Relaxed point defects in AlTa2B6 (P6/mmm)

Each is one defect in a periodic cell, named by the atoms that it adds and removes. Nearby atoms may have rearranged, and its site needn't be the most stable one. Unless it was free, the lattice is the bulk crystal's, which may come from another functional.

One interstitial H atom (Al6B36HTa12), relaxed in r2SCAN with the lattice free:
55
Lattice="-5.2459 0.007 13.476 -0.0124 0.0022 -20.2191 -2.6033 -4.5579 26.9577" pbc="T T T"
B -1.745 -0.008 -15.16
Ta -2.592 -1.506 -6.725
B -1.727 0.002 -5.06
Ta -2.632 -1.505 -3.389
Al -5.241 -0.001 -3.36
B -1.759 -3.043 -1.678
B -4.38 -1.475 -1.664
B -0.862 -1.492 -1.665
Ta -2.616 -1.476 0.04
B -4.384 -1.482 1.672
Ta -2.594 -1.527 3.289
Al -5.237 0.008 3.356
B -4.354 -1.519 4.88
B -3.481 -3.031 5.043
B -6.082 -1.495 5.015
B -3.517 -0.018 5.015
B -1.752 -3.041 5.052
B -0.871 -1.499 5.07
Ta -5.232 -2.969 6.734
Al -2.611 -4.541 6.753
Ta -2.665 -1.483 6.765
H -4.504 -1.26 6.771
B -1.757 -3.044 8.433
B -0.865 -1.498 8.426
B -3.491 -3.022 8.456
B -6.091 -1.503 8.497
B -3.496 0 8.503
B -4.365 -1.506 8.627
Al -5.236 0.008 10.132
Ta -5.225 -3.044 10.206
Ta -2.59 -1.527 10.178
B -3.462 -3.058 11.815
B -4.363 -1.495 11.842
Al -2.609 -4.539 13.484
Ta -5.247 -3.05 13.454
B -6.085 -1.493 15.145
B -4.36 -1.512 15.143
B -4.343 -4.548 15.19
B -3.471 -3.051 15.171
B -6.978 -3.049 15.162
Ta -5.223 -3.017 16.878
B -4.324 -4.543 18.542
B -3.478 -3.016 18.524
B -6.119 -4.545 18.554
Al -2.716 -4.343 20.208
Ta -5.253 -3.007 20.215
B -6.126 -4.551 21.883
B -3.471 -3.043 21.901
Ta -5.227 -3.058 23.539
B -6.102 -4.538 25.289
B -4.331 -4.545 25.27
B -6.969 -3.038 25.28
B -6.107 -4.528 28.646
B -4.319 -4.53 28.655
B -6.972 -3.035 28.668
